Relaxed structures: Fddd TiSi2(001) on F-43m InP(110)

5 cells of TiSi2(001) on 4 of InP(110), with [3-10] along [1-10]; the film is strained by +0.8% and −1.0% in the plane and +0.4% along its normal. The learned potential PET-MAD placed the film on the substrate, for up to three pairs of terminations. DFT then relaxed up to 6 Å on each side of the interface, with the rest of the substrate held and the rest of the film rigid, and the same atoms of each slab alone.

The strained slab of Fddd TiSi2(001) alone (60 Si and 30 Ti atoms), relaxed in r2SCAN+rVV10:
90
Lattice="-8.3241 0 0 -4.162 -11.772 0 0 0 24" pbc="T T F"
Si -9.54 -10.802 6.684
Ti -6.93 -10.823 6.72
Si -4.32 -10.845 6.683
Ti -11.092 -8.469 6.72
Si -8.482 -8.491 6.683
Si -5.378 -8.447 6.684
Si -9.54 -6.093 6.684
Ti -6.93 -6.114 6.72
Si -4.32 -6.136 6.683
Si -8.482 -3.782 6.683
Ti -2.768 -3.76 6.72
Si -5.378 -3.739 6.683
Ti -6.93 -1.405 6.72
Si -4.32 -1.427 6.683
Si -1.216 -1.384 6.684
Ti -11.092 -10.824 8.749
Ti -6.93 -8.469 8.749
Ti -2.768 -6.115 8.749
Ti -6.93 -3.76 8.749
Ti -2.768 -1.406 8.749
Si -8.336 -10.848 8.825
Si -5.524 -10.799 8.825
Si -4.174 -8.494 8.825
Si -9.686 -8.445 8.825
Si -8.336 -6.14 8.825
Si -5.524 -6.09 8.825
Si -4.174 -3.785 8.825
Si -1.362 -3.736 8.825
Si -8.336 -1.431 8.825
Si -5.524 -1.381 8.825
Si -6.274 -9.667 10.93
Si -3.424 -9.627 10.931
Si -10.437 -7.313 10.93
Si -7.586 -7.272 10.931
Si -6.274 -4.958 10.93
Si -3.424 -4.918 10.931
Si -7.586 -2.563 10.931
Si -2.112 -2.604 10.93
Si -6.274 -0.25 10.93
Si -3.424 -0.209 10.931
Ti -9.011 -9.647 10.95
Ti -4.849 -7.293 10.95
Ti -9.011 -4.938 10.95
Ti -4.849 -2.584 10.95
Ti -0.687 -0.229 10.95
Ti -4.849 -9.648 13.035
Ti -9.011 -7.293 13.035
Ti -4.849 -4.939 13.035
Ti -9.011 -2.585 13.035
Ti -4.849 -0.23 13.035
Si -10.431 -9.672 13.056
Si -7.592 -9.623 13.055
Si -6.268 -7.317 13.056
Si -3.43 -7.268 13.055
Si -2.106 -4.963 13.056
Si -7.592 -4.914 13.055
Si -6.269 -2.608 13.056
Si -3.43 -2.559 13.055
Si -2.106 -0.254 13.056
Si -7.592 -0.205 13.055
Si -9.701 -10.798 15.151
Ti -6.932 -10.824 15.202
Si -4.158 -10.847 15.151
Ti -11.094 -8.47 15.202
Si -8.32 -8.493 15.151
Si -5.539 -8.443 15.151
Si -9.701 -6.089 15.151
Ti -6.931 -6.115 15.202
Si -4.158 -6.138 15.151
Si -8.32 -3.784 15.151
Ti -2.769 -3.761 15.202
Si -5.539 -3.734 15.151
Ti -6.931 -1.407 15.202
Si -4.158 -1.429 15.151
Si -1.377 -1.38 15.151
Ti -11.091 -10.822 17.269
Si -8.45 -10.835 17.269
Si -5.409 -10.811 17.265
Si -9.571 -8.456 17.265
Ti -6.929 -8.467 17.269
Si -4.288 -8.48 17.269
Si -8.45 -6.126 17.269
Si -5.409 -6.102 17.265
Ti -2.767 -6.113 17.269
Ti -6.929 -3.759 17.269
Si -4.288 -3.771 17.269
Si -9.571 -3.747 17.265
Si -8.45 -1.417 17.269
Si -5.409 -1.393 17.265
Ti -2.767 -1.404 17.269
